Relaxed structures: R-3m Ba3V2O8(0001) on P63mc ZnO(11-20)

2 cells of Ba3V2O8(0001) on 2 of ZnO(11-20), with [1-210] along [1-100]; the film is strained by +4.5% and −2.7% in the plane and −0.2% along its normal. The learned potential PET-MAD placed the film on the substrate, for up to three pairs of terminations. DFT then relaxed up to 6 Å on each side of the interface, with the rest of the substrate held and the rest of the film rigid, and the same atoms of each slab alone.

The interface (18 Ba, 104 O, 12 V and 56 Zn atoms), relaxed in r2SCAN+rVV10:
190
Lattice="0 5.5981 0 -10.4037 0 0 0 0 56" pbc="T T F"
O -7.161 0.98 6.771
O -1.96 0.98 6.771
O -9.762 4.628 6.773
O -4.56 4.628 6.773
Zn -5.339 0.711 7.016
Zn -0.137 0.711 7.016
Zn -7.939 4.895 7.019
Zn -2.737 4.895 7.019
Zn -7.803 1.911 8.341
Zn -2.601 1.911 8.341
Zn -5.202 3.692 8.34
Zn 0 3.692 8.34
O -9.773 1.843 8.393
O -4.571 1.843 8.393
O -7.171 3.761 8.391
O -1.97 3.761 8.391
O -7.186 0.95 9.989
Zn -5.211 0.916 10.023
O -1.984 0.95 9.989
Zn -0.009 0.916 10.023
O -9.786 4.651 9.99
Zn -7.811 4.683 10.024
O -4.584 4.651 9.99
Zn -2.61 4.683 10.024
O -9.776 1.866 11.612
Zn -7.801 1.866 11.612
O -4.574 1.866 11.612
Zn -2.599 1.866 11.612
Zn -10.402 3.732 11.612
O -7.175 3.732 11.612
Zn -5.2 3.732 11.612
O -1.974 3.732 11.612
Zn -10.402 0.933 13.228
O -7.175 0.933 13.228
Zn -5.2 0.933 13.228
O -1.974 0.933 13.228
O -9.776 4.665 13.228
Zn -7.801 4.665 13.228
O -4.574 4.665 13.228
Zn -2.599 4.665 13.228
O -9.776 1.866 14.844
Zn -7.801 1.866 14.844
O -4.574 1.866 14.844
Zn -2.599 1.866 14.844
Zn -10.402 3.732 14.844
O -7.175 3.732 14.844
Zn -5.2 3.732 14.844
O -1.974 3.732 14.844
Zn -10.402 0.933 16.46
O -7.175 0.933 16.46
Zn -5.2 0.933 16.46
O -1.974 0.933 16.46
O -9.776 4.665 16.46
Zn -7.801 4.665 16.46
O -4.574 4.665 16.46
Zn -2.599 4.665 16.46
O -9.776 1.866 18.076
Zn -7.801 1.866 18.076
O -4.574 1.866 18.076
Zn -2.599 1.866 18.076
Zn -10.402 3.732 18.076
O -7.175 3.732 18.076
Zn -5.2 3.732 18.076
O -1.974 3.732 18.076
Zn -10.402 0.933 19.692
O -7.175 0.933 19.692
Zn -5.2 0.933 19.692
O -1.974 0.933 19.692
O -9.776 4.665 19.692
Zn -7.801 4.665 19.692
O -4.574 4.665 19.692
Zn -2.599 4.665 19.692
O -9.776 1.866 21.308
Zn -7.801 1.866 21.308
O -4.574 1.866 21.308
Zn -2.599 1.866 21.308
Zn -10.402 3.732 21.308
O -7.175 3.732 21.308
Zn -5.2 3.732 21.308
O -1.974 3.732 21.308
O -4.538 4.721 22.834
Zn -0.006 0.924 22.912
Zn -5.215 0.957 22.92
O -9.774 4.657 22.915
Zn -7.803 4.667 22.934
Zn -2.567 4.686 22.929
O -7.189 0.941 22.95
O -1.978 0.966 22.958
Zn -5.214 3.737 24.333
O -9.77 1.801 24.544
O -4.588 1.896 24.517
Zn -10.4 3.659 24.474
O -7.175 3.722 24.544
O -1.958 3.748 24.533
Zn -7.791 1.838 24.625
Zn -2.608 1.884 24.614
O -4.488 4.746 25.902
Zn -0.028 0.779 26.102
O -9.786 4.531 26.146
Zn -5.228 0.916 26.153
Zn -7.838 4.645 26.23
Zn -2.538 4.71 26.198
O -7.198 0.9 26.259
O -1.987 1.007 26.273
Zn -5.389 3.522 26.973
Zn -0.134 3.262 27.425
O -4.58 1.958 27.64
O -9.772 1.604 27.728
O -7.104 3.608 27.689
O -1.884 3.792 27.742
Zn -2.684 2.005 27.922
Zn -7.867 1.838 27.965
Ba -0.191 0.113 29.8
O -7.782 1.434 29.917
O -2.542 1.673 29.908
Ba -5.376 3.038 29.968
O -0.198 3.057 30.451
O -5.424 0.121 30.591
O -7.77 4.309 30.584
O -2.59 4.401 30.589
V -7.083 0.2 30.948
V -1.837 2.939 30.908
O -0.051 0.168 32.385
O -5.204 2.943 32.425
Ba -3.593 0.266 32.52
Ba -8.865 2.889 32.506
O -7.327 0.55 32.602
O -1.985 2.579 32.572
V -0.149 0.174 34.082
V -5.352 2.97 34.107
O -1.791 0.141 34.634
O -6.993 2.94 34.634
O -9.722 1.544 34.682
O -4.577 1.585 34.687
O -4.521 4.343 34.682
O -9.779 4.384 34.687
Ba -7.092 0.173 35.246
Ba -1.89 2.972 35.246
Ba -3.632 0.158 36.865
Ba -8.834 2.957 36.865
O -0.94 1.546 37.422
O -6.202 1.586 37.428
O -6.142 4.345 37.422
O -1 4.385 37.428
O -8.929 0.184 37.478
O -3.728 2.983 37.478
V -0.165 0.157 38.03
V -5.367 2.956 38.03
O -3.547 0.176 39.455
O -8.749 2.975 39.455
Ba -7.094 0.166 39.593
Ba -1.892 2.965 39.593
O -0.244 0.155 39.733
O -5.446 2.954 39.733
V -3.621 0.173 41.158
V -8.823 2.972 41.158
O -5.259 0.141 41.711
O -0.057 2.94 41.711
O -2.787 1.544 41.759
O -8.045 1.585 41.764
O -7.989 4.343 41.759
O -2.843 4.384 41.764
Ba -0.156 0.173 42.324
Ba -5.358 2.972 42.324
Ba -7.1 0.158 43.942
Ba -1.899 2.957 43.942
O -4.408 1.546 44.499
O -9.67 1.586 44.505
O -9.61 4.345 44.499
O -4.468 4.385 44.505
O -1.994 0.184 44.556
O -7.195 2.983 44.556
V -3.633 0.157 45.089
V -8.835 2.957 45.089
O -6.884 0.191 46.497
O -1.682 2.99 46.497
Ba -0.239 0.161 46.719
Ba -5.441 2.96 46.719
O -3.679 0.163 46.798
O -8.881 2.961 46.798
V -7.098 0.17 48.198
V -1.896 2.969 48.198
O -8.753 0.156 48.665
O -3.551 2.955 48.665
O -1.137 1.591 48.835
O -6.338 4.39 48.835
O -6.353 1.545 48.858
O -1.151 4.344 48.858
Ba -3.673 0.169 49.242
Ba -8.875 2.969 49.242

The strained slab of R-3m Ba3V2O8(0001) alone (18 Ba, 48 O and 12 V atoms), relaxed in r2SCAN+rVV10:
78
Lattice="0 5.5981 0 -10.4037 0 0 0 0 33.6" pbc="T T F"
Ba -0.104 0.128 7.15
Ba -5.319 2.926 7.15
O -2.865 1.757 7.483
O -8.055 4.539 7.487
O -7.677 1.668 7.638
O -2.461 4.482 7.643
O -5.464 0.011 7.689
O -0.264 2.806 7.686
V -7.104 0.165 8.192
V -1.902 2.97 8.19
O -0.076 0.127 9.604
O -5.282 2.924 9.604
Ba -3.583 0.231 9.697
Ba -8.788 3.023 9.699
O -7.267 0.051 9.89
O -2.063 2.85 9.888
V -0.153 0.171 11.31
V -5.356 2.97 11.31
O -1.793 0.14 11.848
O -6.995 2.939 11.848
O -9.725 1.543 11.896
O -4.579 1.584 11.901
O -4.523 4.342 11.896
O -9.781 4.383 11.901
Ba -7.094 0.173 12.46
Ba -1.892 2.972 12.46
Ba -3.635 0.158 14.079
Ba -8.837 2.957 14.079
O -0.943 1.545 14.636
O -6.204 1.585 14.641
O -6.144 4.344 14.636
O -1.002 4.384 14.641
O -8.932 0.183 14.692
O -3.73 2.982 14.692
V -0.167 0.156 15.243
V -5.369 2.955 15.243
O -3.549 0.175 16.669
O -8.751 2.974 16.669
Ba -7.096 0.165 16.807
Ba -1.894 2.964 16.807
O -0.247 0.154 16.947
O -5.449 2.953 16.947
V -3.624 0.172 18.372
V -8.825 2.971 18.372
O -5.261 0.14 18.925
O -0.059 2.939 18.925
O -2.789 1.543 18.973
O -8.047 1.584 18.978
O -7.991 4.342 18.973
O -2.845 4.383 18.978
Ba -0.158 0.173 19.537
Ba -5.36 2.972 19.537
Ba -7.103 0.158 21.156
Ba -1.901 2.957 21.156
O -4.41 1.545 21.713
O -9.672 1.585 21.719
O -9.612 4.344 21.713
O -4.47 4.384 21.719
O -1.996 0.183 21.769
O -7.198 2.982 21.769
V -3.636 0.157 22.302
V -8.838 2.956 22.302
O -6.886 0.191 23.711
O -1.685 2.99 23.711
Ba -0.241 0.16 23.933
Ba -5.443 2.959 23.933
O -3.682 0.162 24.012
O -8.884 2.961 24.012
V -7.1 0.17 25.412
V -1.898 2.969 25.412
O -8.755 0.156 25.879
O -3.553 2.955 25.879
O -1.139 1.591 26.049
O -6.341 4.39 26.049
O -6.355 1.544 26.071
O -1.153 4.343 26.071
Ba -3.675 0.169 26.456
Ba -8.877 2.968 26.456
